Relaxed surfaces of Sc5Pd2Ga5 (Immm)

Miller indices refer to the conventional cell with roughly a = 4.3 Å, b = 8.8 Å, c = 11.7 Å. A slab's termination, or an adsorbate's site, needn't be the most stable one. Unless it was free, the lattice is the bulk crystal's, which may come from another functional.

A (130) slab (40 Ga, 16 Pd and 40 Sc atoms), relaxed in r2SCAN:
96
Lattice="9.7447 0 0 2.7643 9.3444 0 0 0 34.2302" pbc="T T F"
Pd 10.33 2.616 8.174
Ga 9.743 7.954 8.303
Sc 2.733 9.158 8.538
Sc 5.318 1.578 8.555
Sc 2.99 4.056 8.636
Ga 4.454 6.704 8.617
Ga 7.889 2.708 8.661
Ga 5.944 4.523 8.679
Ga 2.615 1.144 8.752
Sc 7.016 7.708 8.765
Sc 9.346 5.114 8.908
Pd 2.014 6.577 9.305
Pd 7.42 0.615 10.027
Ga 7.136 5.656 10.708
Sc 10.018 2.089 10.779
Ga 5.031 0.327 11.004
Sc 5.017 8.795 10.975
Ga 3.347 2.466 11.073
Ga 1.706 4.768 11.084
Sc 9.537 7.202 11.058
Sc 4.353 5.542 11.267
Ga 11.984 8.602 11.275
Sc 6.496 2.885 11.358
Pd 9.114 4.513 11.957
Pd 7.196 7.72 12.477
Ga 4.406 3.529 13.217
Sc 7.132 0.01 13.25
Sc 2.169 6.729 13.401
Ga 0.51 0.386 13.461
Ga 8.681 2.562 13.483
Sc 6.755 5.072 13.47
Ga 4.882 7.572 13.492
Sc 1.609 3.46 13.595
Sc 3.682 0.756 13.688
Ga 9.13 6.553 13.764
Pd 6.358 2.402 14.448
Pd 4.345 5.573 14.913
Ga 1.558 1.433 15.592
Sc 7.01 7.24 15.667
Sc 9.085 4.565 15.775
Ga 5.808 0.421 15.899
Sc 3.935 2.917 15.914
Ga 2.035 5.436 15.903
Ga 10.176 7.609 15.901
Sc 8.519 1.291 16.022
Sc 3.609 7.98 16.142
Ga 6.29 4.439 16.19
Pd 3.49 0.294 16.878
Pd 1.515 3.445 17.352
Ga 11.224 8.644 18.04
Sc 4.16 5.104 18.089
Sc 6.231 2.449 18.208
Sc 1.07 0.822 18.316
Ga 8.942 3.318 18.331
Ga 7.338 5.475 18.329
Ga 5.734 7.647 18.327
Sc 8.429 8.518 18.456
Ga 3.447 2.307 18.638
Sc 10.505 5.844 18.563
Pd 3.424 7.511 19.317
Pd 8.392 1.337 19.782
Sc 1.323 2.984 20.542
Ga 8.385 6.531 20.466
Sc 3.397 0.279 20.636
Ga 6.07 1.177 20.747
Ga 2.888 5.511 20.738
Ga 4.496 3.353 20.77
Sc 5.6 6.354 20.829
Sc 10.759 8.012 20.76
Ga 0.599 0.21 21.013
Sc 7.618 3.729 20.98
Pd 10.319 5.363 21.753
Pd 8.401 8.57 22.273
Sc 8.254 0.854 22.872
Ga 5.53 4.482 22.955
Sc 3.416 7.542 22.963
Ga 6.063 8.316 23.146
Ga 1.658 1.273 23.157
Ga 9.719 3.412 23.227
Sc 7.978 5.882 23.172
Sc 2.753 4.288 23.255
Sc 4.732 1.65 23.452
Ga 10.379 7.428 23.522
Pd 7.33 3.124 24.203
Pd 5.756 6.506 24.925
Sc 8.168 7.97 25.322
Ga 2.391 2.595 25.478
Sc 10.499 5.375 25.465
Ga 6.861 1.032 25.569
Ga 3.315 6.38 25.613
Ga 11.57 8.56 25.551
Sc 4.78 9.027 25.595
Sc 9.432 2.161 25.675
Sc 5.037 3.926 25.693
Ga 7.771 5.13 25.927
Pd 4.42 1.123 26.056

A (123) slab (25 Ga, 10 Pd and 25 Sc atoms), relaxed in r2SCAN with the first 20 atoms held:
60
Lattice="7.6035 0 0 -2.5968 12.0077 0 0 0 26.1926" pbc="T T F"
Pd 0.4 4.727 11.017
Sc 2.443 6.715 11.065
Pd 4.485 8.704 11.113
Sc 1.467 1.456 11.179
Ga 2.009 9.491 11.271
Sc 5.284 5.375 11.492
Ga -1.512 10.598 11.513
Ga 4.352 2.39 12.27
Ga 0.015 6.19 13.026
Sc 0.823 11.413 13.047
Ga 4.097 7.298 13.268
Sc -0.367 3.324 13.36
Pd 1.622 8.085 13.427
Pd 0.7 0.054 13.523
Sc 3.664 10.073 13.475
Sc 2.688 4.814 13.589
Ga 5.828 0.84 13.681
Ga 2.306 1.948 13.923
Sc -1.099 8.733 13.902
Ga 5.573 5.748 14.68
Ga -0.823 7.79 7.918
Ga 1.84 0.628 8.335
Ga 2.604 11.352 8.275
Sc 5.826 4.876 8.371
Sc 1.934 8.659 8.541
Sc 1.225 3.279 8.629
Sc 5.306 10.203 8.724
Pd 6.978 1.065 8.786
Ga 0.765 6.056 8.752
Pd 3.252 5.245 8.866
Ga 4.581 7.364 8.976
Sc 4.121 1.979 9.255
Ga 0.54 11.127 9.954
Ga 6.44 2.889 10.448
Sc -0.411 8.03 10.759
Ga 2.826 3.894 10.902
Sc 3.411 11.999 11.015
Sc 4.685 2.803 15.403
Ga 1.214 9.615 15.406
Ga -2.199 10.656 15.682
Sc 0.854 6.757 15.808
Pd 2.913 11.391 15.838
Sc -0.11 1.422 15.892
Sc 3.972 8.158 15.932
Pd 1.948 3.297 16.036
Ga -0.442 4.244 16.028
Sc 2.779 0.226 16.339
Ga 3.429 5.27 16.443
Ga -0.746 9.101 17.081
Sc 5.773 6.087 17.693
Ga 5.134 0.756 17.938
Pd 6.54 2.892 18.052
Sc 2.146 9.794 18.106
Pd 2.906 7.055 18.155
Ga 1.441 1.968 18.305
Sc 1.062 4.793 18.347
Sc 5.066 11.473 18.35
Sc 3.932 3.2 18.455
Ga 0.413 7.451 18.677
Ga 4.787 8.698 18.71

A (132) slab (25 Ga, 10 Pd and 25 Sc atoms), relaxed in r2SCAN:
60
Lattice="7.6035 0 0 -1.1001 12.9631 0 0 0 25.8708" pbc="T T F"
Ga 4.042 11.061 7.731
Sc 1.821 12.934 7.948
Sc 5.006 8.508 8.027
Ga 4.656 5.775 8.144
Pd 5.716 0.517 8.436
Sc 6.263 3.39 8.437
Ga 1.792 10.131 8.507
Ga 0.539 1.305 8.562
Pd -0.436 6.069 8.995
Sc -0.962 11.436 8.952
Sc 2.258 6.877 9.292
Ga -0.038 8.544 9.358
Ga 3.988 1.883 9.665
Sc 1.597 3.557 9.973
Pd 4.336 4.284 10.23
Ga 3.49 9.284 10.323
Sc 3.67 12.17 10.454
Ga 1.894 0.48 10.69
Sc 5.166 6.984 10.692
Ga 6.764 4.608 10.97
Pd 5.979 9.674 11.023
Sc 6.683 1.781 11.178
Sc 1.07 10.314 11.517
Ga 6.389 12.039 11.806
Ga 2.766 5.332 11.893
Sc 0.43 6.994 12.047
Sc 3.576 2.569 12.48
Pd 3.176 7.748 12.518
Ga 2.171 12.659 12.745
Ga 0.688 3.953 12.935
Sc 3.939 10.435 12.935
Ga 5.707 8.21 13.126
Pd 5.803 0.159 13.353
Sc 5.403 5.337 13.39
Sc 0.945 0.912 13.824
Ga 6.213 2.575 13.978
Ga 1.49 8.831 14.065
Sc -0.794 10.555 14.353
Sc 2.296 6.126 14.693
Pd 1.9 11.196 14.848
Ga 2.215 3.299 14.901
Sc 3.813 0.923 15.179
Ga -0.519 7.427 15.181
Sc 4.209 8.7 15.417
Ga 4.389 11.585 15.548
Pd 4.643 3.623 15.641
Sc -0.222 4.35 15.898
Ga 4.991 6.024 16.206
Ga 0.314 12.326 16.513
Sc 6.721 1.029 16.579
Pd 1.811 1.837 16.876
Sc 1.237 9.434 16.918
Ga 0.837 6.601 17.309
Sc 2.715 4.517 17.434
Pd 3.263 7.389 17.435
Ga 6.087 10.738 17.364
Ga 4.323 2.132 17.727
Sc 2.872 12.361 17.844
Sc 6.058 7.936 17.922
Ga 3.837 9.809 18.14

A (112) slab (20 Ga, 8 Pd and 20 Sc atoms), relaxed in r2SCAN with the first 18 atoms held:
48
Lattice="7.6035 0 0 3.7853 8.9794 0 0 0 27.2625" pbc="T T F"
Pd 4.485 7.078 11.304
Ga 9.613 7.793 11.668
Sc 7.236 1.293 12.026
Ga 6.091 8.795 12.198
Ga 7.619 4.143 12.473
Sc 2.688 2.666 12.646
Ga 4.097 5.145 13.004
Pd 9.225 5.861 13.367
Sc 4.641 0.189 13.895
Ga 5.573 3.273 13.947
Sc 3.664 7.763 13.947
Sc 6.505 6.358 13.999
Pd 1.921 0.686 14.527
Ga 7.049 1.402 14.891
Sc 8.458 3.881 15.248
Ga 3.527 2.404 15.421
Ga 8.84 6.731 15.696
Sc 3.91 5.254 15.869
Sc 1.238 2.629 7.543
Sc 6.052 4.206 7.703
Sc 4.116 1.291 7.868
Ga 7.029 7.42 7.898
Pd 3.442 4.232 8.163
Ga 8.568 5.333 8.192
Ga 6.613 1.56 8.891
Ga 4.806 6.303 8.907
Sc 9.828 7.808 8.887
Sc 1.528 0.066 9.492
Ga 2.756 2.523 9.886
Pd 7.939 3.451 10.056
Sc 2.508 5.208 10.652
Sc 7.217 6.456 10.703
Ga 4.376 0.689 10.752
Sc 5.262 3.7 10.78
Ga 5.359 7.701 16.242
Pd 10.52 8.413 16.622
Sc 1.17 1.392 17.139
Sc 5.794 2.811 17.136
Sc 7.837 8.915 17.073
Ga 6.855 5.844 17.227
Pd 3.067 3.472 17.784
Ga 8.214 3.937 18.23
Sc 9.756 6.393 18.386
Ga 4.696 5.231 18.673
Ga 6.275 0.466 18.949
Sc 5.18 7.961 19.029
Ga 3.331 1.394 19.239
Pd 0.755 1.765 19.574

A (100) slab (25 Ga, 10 Pd and 25 Sc atoms), relaxed in r2SCAN:
60
Lattice="8.7542 0 0 0 11.6638 0 0 0 23.5193" pbc="T T F"
Sc 0 0 7.333
Ga 0 3.016 7.282
Ga 0 8.647 7.282
Ga 2.469 5.832 7.381
Ga 6.286 5.832 7.381
Sc 2.66 1.78 7.616
Sc 6.094 1.78 7.616
Pd 4.377 4.159 7.551
Pd 4.377 7.504 7.551
Sc 2.66 9.884 7.616
Sc 6.094 9.884 7.616
Ga 0 5.832 7.824
Ga 4.377 0 9.448
Ga 1.753 0 9.581
Ga 7.002 0 9.581
Pd 0 1.886 9.593
Ga 4.377 2.741 9.605
Sc 1.667 4.152 9.608
Sc 7.087 4.152 9.608
Sc 4.377 5.832 9.622
Sc 1.667 7.512 9.608
Sc 7.087 7.512 9.608
Ga 4.377 8.923 9.605
Pd 0 9.778 9.593
Sc 0 0 11.76
Sc 2.672 1.696 11.76
Sc 6.082 1.696 11.76
Ga 0 3.15 11.76
Pd 4.377 3.999 11.76
Ga 0 5.832 11.76
Ga 2.537 5.832 11.76
Ga 6.217 5.832 11.76
Pd 4.377 7.665 11.76
Ga 0 8.514 11.76
Sc 2.672 9.968 11.76
Sc 6.082 9.968 11.76
Ga 1.753 0 13.938
Ga 7.002 0 13.938
Pd 0 1.886 13.926
Ga 4.377 2.741 13.914
Sc 1.667 4.152 13.911
Sc 7.087 4.152 13.911
Sc 4.377 5.832 13.897
Sc 1.667 7.512 13.911
Sc 7.087 7.512 13.911
Ga 4.377 8.923 13.914
Pd 0 9.778 13.926
Ga 4.377 0 14.071
Ga 0 5.832 15.695
Sc 2.66 1.78 15.903
Sc 6.094 1.78 15.903
Sc 2.66 9.884 15.903
Sc 6.094 9.884 15.903
Pd 4.377 4.159 15.969
Pd 4.377 7.504 15.969
Ga 2.469 5.832 16.138
Ga 6.286 5.832 16.138
Sc 0 0 16.187
Ga 0 3.016 16.237
Ga 0 8.647 16.237

A (130) slab (25 Ga, 10 Pd and 25 Sc atoms), relaxed in r2SCAN with the first 23 atoms held:
60
Lattice="9.7447 0 0 2.7643 9.3444 0 0 0 26.0668" pbc="T T F"
Sc 9.936 2.255 10.878
Sc 4.981 8.889 10.878
Ga 4.992 0.4 11.074
Ga 3.396 2.537 11.074
Ga 1.799 4.673 11.074
Sc 9.65 7.209 11.074
Sc 6.599 2.818 11.271
Sc 4.575 5.529 11.271
Ga 11.894 8.885 11.368
Pd 9.338 4.645 12.283
Pd 7.103 7.636 12.283
Ga 4.547 3.397 13.197
Sc 7.077 0.119 13.294
Sc 2.122 6.753 13.294
Ga 0.537 0.401 13.491
Ga 8.685 2.538 13.491
Sc 6.791 5.073 13.491
Ga 4.897 7.609 13.491
Sc 3.74 0.683 13.687
Sc 1.716 3.393 13.687
Ga 9.035 6.749 13.784
Pd 6.479 2.51 14.699
Pd 4.245 5.501 14.699
Pd 10.154 2.74 7.849
Pd 5.508 8.959 7.849
Ga 10.126 7.564 8.294
Sc 12.489 9.329 8.533
Sc 5.074 1.684 8.624
Ga 7.812 2.576 8.595
Sc 3.054 4.388 8.624
Ga 4.686 6.761 8.595
Ga 6.054 4.523 8.724
Ga 2.321 1.734 8.927
Sc 9.396 4.941 8.955
Sc 7.403 7.609 8.955
Pd 7.222 0.373 9.732
Pd 2.406 6.82 9.732
Ga 7.359 5.497 10.781
Sc 9.021 4.619 15.619
Sc 6.988 7.34 15.619
Ga 1.705 1.274 15.67
Ga 5.803 0.432 15.95
Sc 3.959 2.957 15.875
Ga 2.061 5.442 15.95
Ga 10.19 7.612 15.916
Sc 8.623 1.226 16.151
Ga 6.231 4.655 16.203
Sc 3.622 7.921 16.151
Pd 3.613 0.41 17.305
Pd 1.418 3.348 17.305
Sc 6.196 2.494 18.023
Sc 4.149 5.234 18.023
Ga 8.809 3.28 18.229
Ga 5.645 7.517 18.229
Ga 11.32 8.456 18.188
Ga 7.445 5.562 18.316
Sc 10.378 5.765 18.294
Sc 8.472 8.316 18.294
Sc 1.135 0.848 18.429
Ga 3.482 2.601 18.666
